Relaxed structures: amorphous Co64B27Si9

A learned potential made each cell by melting and quenching, and DFT then relaxed it at 0 K.

A cell of the glass, with its volume free (B27Co63Si9), relaxed in r2SCAN:
99
Lattice="9.727 0 0 0 9.727 0 0 0 9.727" pbc="T T T"
Co 2.259 2.47 0.109
Co 2.48 7.741 0.149
B 4.471 1.851 0.289
Co 7.999 4.606 0.508
Co 2.016 5.13 0.462
Si 6.252 2.843 0.594
Co 5.865 6.146 0.628
B 2.173 0.058 0.834
B 0.046 5.384 1.014
B 3.855 6.179 1.005
Co 8.148 7.058 1.039
Co 0.045 8.9 1.045
Co 6.078 0.536 1.06
Co 4.219 3.924 1.08
B 7.708 9.043 1.067
Co 4.407 8.407 1.411
Co 0.474 3.561 1.636
Co 8.09 2.248 1.689
Co 3.456 1.295 1.857
B 2.367 3.049 1.967
Co 0.897 1.221 2.075
Co 0.913 6.891 2.102
B 3.004 7.034 2.248
B 6.938 6.163 2.271
Co 6.489 4.248 2.483
Co 2.278 8.917 2.608
Co 6.541 8.192 2.66
B 5.034 0.132 2.781
Co 2.372 4.839 2.828
Co 8.783 5.178 2.848
Co 8.032 0.317 2.857
Co 5.634 2.039 2.904
Co 4.735 5.979 2.93
B 0.245 9.317 3.105
Si 8.727 7.454 3.237
B 9.233 2.766 3.303
Si 3.874 3.257 3.452
B 0.608 4.245 3.573
Co 4.367 8.306 3.806
B 1.601 0.474 3.925
B 0.705 6.062 3.948
Co 1.716 2.557 4.007
Co 6.882 6.134 4.207
Co 2.589 6.763 4.171
Co 3.641 0.895 4.265
Co 7.362 2.468 4.434
Co 6.057 0.277 4.597
Co 9.439 1.042 4.647
Co 5.503 4.211 4.677
B 3.612 5.088 4.696
B 6.128 7.953 4.745
Co 0.682 8.202 4.691
B 5.245 2.158 4.971
Co 8 8.511 5.066
Co 9.385 3.502 5.178
B 7.512 4.386 5.303
Co 1.622 4.74 5.268
Co 8.929 6.059 5.299
Co 4.825 6.612 5.472
Si 2.842 8.438 5.578
Co 3.523 3.121 5.798
B 4.887 8.755 5.754
Co 1.686 0.617 5.887
B 1.433 2.753 6.017
B 6.982 6.948 6.07
Si 7.547 1.048 6.369
B 8.056 3.075 6.517
Co 4.396 0.832 6.625
Co 2.825 6.096 6.617
Co 6.089 2.918 6.694
Si 4.842 4.82 6.835
Co 9.346 9.399 6.772
Co 6.435 8.932 7.007
Si 0.464 5.685 7.104
Co 9.672 1.982 7.172
Co 7.979 4.896 7.391
Co 1.39 7.968 7.399
Co 8.406 7.354 7.461
Co 4.023 8.07 7.549
B 2.685 9.617 7.527
Co 2.367 1.933 7.618
Co 5.986 6.626 7.763
Si 2.361 4.172 7.866
Co 4.316 2.98 8.397
Co 5.99 1.09 8.45
B 2.054 6.342 8.459
Co 7.782 2.712 8.572
Co 6.091 4.459 8.741
B 9.591 8.495 8.716
Co 0.271 4.06 8.827
Co 3.93 5.673 8.786
Co 1.193 0.233 8.857
Co 8.232 0.27 9.006
B 7.505 6.261 8.999
Co 3.731 0.201 9.233
Co 0.224 6.603 9.214
B 4.588 7.474 9.392
Co 6.403 8.363 9.356
Si 9.692 1.98 9.684

A cell of the glass, with its volume free (B27Co65Si9), relaxed in r2SCAN:
101
Lattice="9.809 0 0 0 9.809 0 0 0 9.809" pbc="T T T"
Co 5.015 5.369 0.019
Co 4.864 0.477 0.237
Co 8.77 0.955 0.188
B 0.953 3.986 0.341
Co 2.975 4.135 0.464
Co 4.851 7.818 0.544
Co 1.188 2.002 0.567
Co 9.369 5.394 0.647
Co 5.505 2.976 0.662
Co 7.015 8.921 0.725
Co 1.517 7.439 0.939
Si 3.411 2.007 1.126
Co 2.733 9.547 1.113
B 6.338 6.349 1.167
Co 8.525 3.18 1.332
B 1.534 5.382 1.269
Si 6.907 1.35 1.375
B 8.021 7.071 1.377
Si 3.461 6.183 1.53
B 0.832 0.267 1.556
Co 9.154 8.819 1.738
B 5.219 9.235 1.931
Si 5.38 4.749 2.209
Co 0.777 3.723 2.418
Co 7.611 5.341 2.351
B 6.827 3.323 2.463
Co 0.2 6.428 2.569
Co 4.942 1.322 2.697
Co 9.304 1.358 2.664
Co 3.388 3.646 2.847
Co 5.995 7.504 2.786
Co 3.52 8.106 2.811
Co 2.091 1.334 2.912
Co 7.054 9.771 3.135
Co 1.178 8.734 3.338
Co 8.253 7.607 3.533
B 6.822 1.927 3.7
B 5.102 9.251 3.741
Si 1.943 5.343 3.809
Co 4.263 5.849 3.829
B 8.959 9.525 3.796
Co 8.06 3.598 4.049
B 8.621 5.593 4.097
Co 5.556 3.491 4.174
B 9.695 2.57 4.278
B 4.558 7.734 4.535
Si 3.754 2.137 4.618
Co 1.691 3.172 4.602
Co 6.621 5.829 4.617
Co 0.819 0.826 4.819
B 0.062 4.36 4.759
Co 3.206 9.616 4.794
Co 0.322 6.629 4.927
Co 5.642 0.907 5.011
Co 8.213 1.279 5.025
Co 2.615 7.132 5.138
Co 6.505 8.267 5.158
B 8.159 6.933 5.372
B 1.372 8.62 5.429
Co 3.403 4.42 5.543
B 6.828 4.023 5.682
B 5.269 4.874 5.746
Co 9.109 8.815 5.667
B 4.756 8.856 6.014
Co 8.506 5.055 6.09
Co 4.669 6.707 6.308
Co 0.13 2.665 6.42
Co 2.519 1.935 6.491
Co 1.232 4.929 6.501
Si 6.938 0.114 6.638
Co 5.202 3.001 6.65
Co 1.133 0.108 6.985
B 2.644 6.395 7.031
Co 3.07 8.606 7.128
Co 4.523 0.739 7.187
Co 7.589 2.948 7.234
Co 0.844 7.415 7.192
Co 7.85 7.409 7.208
Co 6.355 5.138 7.443
Co 8.825 0.917 7.609
Co 3.725 4.872 7.81
B 9.271 8.774 7.765
Co 5.526 8.493 7.96
Si 8.84 5.593 8.203
B 0.798 1.615 8.348
Co 1.931 3.285 8.251
B 5.161 6.542 8.26
B 6.063 3.41 8.545
Si 4.133 2.62 8.62
B 7.639 9.036 8.604
Co 2.7 0.865 8.725
Co 6.604 1.054 8.674
Co 9.415 3.339 8.795
Co 1.382 5.571 8.815
Co 3.2 7.013 8.881
B 3.731 8.994 9.015
Co 6.879 6.908 9.231
B 7.588 2.609 9.328
Co 9.12 7.607 9.432
Co 0.801 9.421 9.359
Co 7.291 4.582 9.708

A cell of the glass, with its volume free (B27Co63Si9), relaxed in r2SCAN:
99
Lattice="9.7481 0 0 0 9.7481 0 0 0 9.7481" pbc="T T T"
Co 3.076 7.416 0.075
Co 6.736 9.156 0.154
Co 1.339 5.627 0.303
B 5.156 7.874 0.307
B 4.047 1.871 0.464
Co 8.416 2.585 0.693
B 2.265 2.015 0.905
Co 2.385 9.648 1.046
B 7.767 0.767 1.056
Co 5.9 1.658 1.183
B 3.184 5.389 1.248
Co 9.014 6.671 1.173
B 6.992 5.751 1.446
B 1.109 7.736 1.478
Co 4.911 6.497 1.643
Co 0.418 1.439 1.655
Co 9.007 9.066 1.668
Co 4.693 4.023 1.763
Co 2.088 3.738 1.931
Si 9.661 4.439 1.914
Co 7.228 3.92 1.969
Co 4.904 9.144 2.191
Co 7.07 7.637 2.325
Co 3.818 1.88 2.434
Si 3.122 7.632 2.383
B 2.974 0.139 2.894
Co 7.745 1.265 2.902
B 5.977 2.657 2.883
Co 1.072 6.363 2.994
B 9.169 7.551 3.078
Co 1.263 8.894 3.142
Si 5.918 5.397 3.331
B 9.577 0.492 3.403
Co 3.382 5.384 3.462
Co 8.365 5.682 3.502
B 2.964 3.383 3.648
B 6.281 8.906 3.728
Co 1.795 1.607 3.79
Si 9.344 2.517 3.756
Co 5.618 1.061 4.008
Co 0.949 4.203 4.112
Co 4.892 7.4 4.11
Co 7.329 3.485 4.208
Co 8.25 8.919 4.255
Co 4.913 3.553 4.38
B 6.934 7.282 4.441
B 3.672 1.941 4.497
Si 2.596 7.276 4.708
Co 3.655 9.563 4.687
B 9.239 5.053 5.317
Co 0.04 0.895 5.394
Co 0.722 8.413 5.36
Co 6.284 5.582 5.503
Co 2.809 3.49 5.677
Co 8.583 6.868 5.66
Co 7.398 1.222 5.766
Co 6.004 8.914 5.759
Co 1.155 6.056 5.931
Si 2.317 1.178 6.021
Co 8.92 3.209 5.967
B 4.177 8.038 6.008
B 0.971 4.102 6.104
Co 3.964 6.001 6.082
Co 4.734 1.787 6.179
Si 6.546 3.245 6.288
Co 8.512 9.04 6.813
Si 6.959 7.316 7.127
B 9.059 1.274 7.184
Co 4.755 4.116 7.225
B 0.4 7.754 7.173
Co 3.807 9.657 7.186
Co 1.048 2.528 7.347
Co 2.467 7.645 7.273
Co 1.029 0.022 7.512
B 3.272 2.806 7.529
Co 7.411 5.009 7.518
B 5.563 5.871 7.629
Si 6.23 0.215 7.734
Co 2.43 4.931 7.688
Co 0.042 4.665 7.813
Co 4.927 7.755 7.98
Co 7.984 2.687 8.084
B 1.108 6.44 8.165
Co 8.835 6.815 8.265
Co 5.216 2.095 8.552
Co 2.704 1.411 8.768
B 2.609 9.115 8.761
Co 8.865 0.44 9.071
Co 4.383 5.617 9.227
B 7.03 1.43 9.33
Co 0.756 8.187 9.35
B 1.026 0.705 9.518
Co 3.238 3.651 9.498
Co 6.189 4.033 9.494
Co 6.705 6.683 9.478
Co 4.471 9.682 9.538
Co 0.785 3.184 9.598
B 8.395 8.17 9.602
Co 8.415 4.768 9.668

A cell of the glass, with its volume free (B27Co65Si9), relaxed in r2SCAN:
101
Lattice="9.8064 0 0 0 9.8064 0 0 0 9.8064" pbc="T T T"
B 2.815 1.875 0.291
B 3.54 5.129 0.444
Co 6.41 3.019 0.639
Co 9.005 3.3 0.633
Co 4.281 7.144 0.601
B 9.38 1.24 0.653
Co 1.965 3.737 0.847
Si 8.866 8.175 0.846
Co 6.909 7.048 0.877
B 7.629 1.347 1.009
Co 1.42 8.466 1.128
Co 5.685 0.739 1.159
B 4.805 4.131 1.217
Co 1.873 6.217 1.176
Co 3.488 9.719 1.197
B 0.168 4.833 1.518
B 5.368 8.553 1.586
Co 1.464 1.336 1.752
Co 4.137 2.362 1.872
Co 6.437 4.997 2.075
B 0.529 3.218 2.298
Co 7.315 9.292 2.277
Co 9.089 6.498 2.4
Co 8.968 1.595 2.572
Co 3.82 5.248 2.582
Co 3.254 7.69 2.714
Co 6.682 2.272 2.803
B 2.094 9.397 2.784
Co 8.615 4.057 3
B 1.249 7.283 2.956
Co 9.724 8.84 2.954
Co 5.617 7.075 3.15
Si 2.534 3.3 3.174
Co 1.16 5.093 3.206
Co 4.824 9.357 3.343
B 5.058 1.444 3.626
Co 2.994 1.132 3.779
B 6.747 3.936 3.889
B 8.439 0.234 3.968
Si 0.728 0.802 4.08
Co 4.682 3.407 4.079
Co 7.516 5.832 4.109
B 5.489 5.278 4.183
Co 7.756 8.051 4.269
Co 0.572 2.989 4.399
Si 2.562 6.379 4.447
Co 6.649 0.448 4.615
Co 1.819 8.684 4.66
Co 8.049 2.527 4.83
Co 0.184 6.842 4.758
B 5.862 8.483 4.853
B 5.962 2.275 5.041
B 9.525 8.856 4.994
Co 4.07 7.848 5.272
Co 2.785 2.878 5.526
Co 8.894 4.614 5.471
Co 4.373 0.84 5.684
Co 1.493 4.743 5.742
Co 6.429 4.166 5.837
Co 4.044 5.169 5.782
Co 6.029 6.679 5.888
Co 8.888 0.729 5.951
Co 1.605 1.065 6.16
Si 8.327 6.906 6.228
Co 7.073 8.87 6.612
Co 2.099 6.899 6.675
Si 2.86 9.083 6.736
Co 6.671 1.487 6.778
Co 0.452 8.663 6.84
Co 4.59 2.964 6.907
B 7.958 3.231 6.893
Co 0.122 2.97 6.983
B 5.495 5.129 7.355
Co 0.095 5.608 7.394
B 0.209 0.937 7.587
Co 5.005 9.146 7.645
Co 2.345 3.381 7.745
Co 4.183 6.731 7.7
B 8.527 9.673 7.728
Co 7.455 5.511 7.78
B 3.898 4.73 8.02
Co 6.509 3.438 8.232
Co 3.239 1.065 8.261
Co 8.467 7.676 8.369
B 8.659 3.963 8.462
Si 6.196 7.373 8.493
Si 5.502 1.375 8.74
Co 8.334 1.767 8.66
B 0.65 4.06 8.849
Co 2.185 5.522 8.787
Si 0.842 7.347 8.832
Co 2.86 8.412 8.922
Co 0.958 1.996 9.16
Co 0.084 9.561 9.212
Co 7.136 9.477 9.304
Co 4.147 3.18 9.362
Co 5.516 5.286 9.458
B 1.951 0.32 9.728
Co 9.229 5.652 9.716
B 4.986 9.028 9.671
B 7.442 4.709 9.797
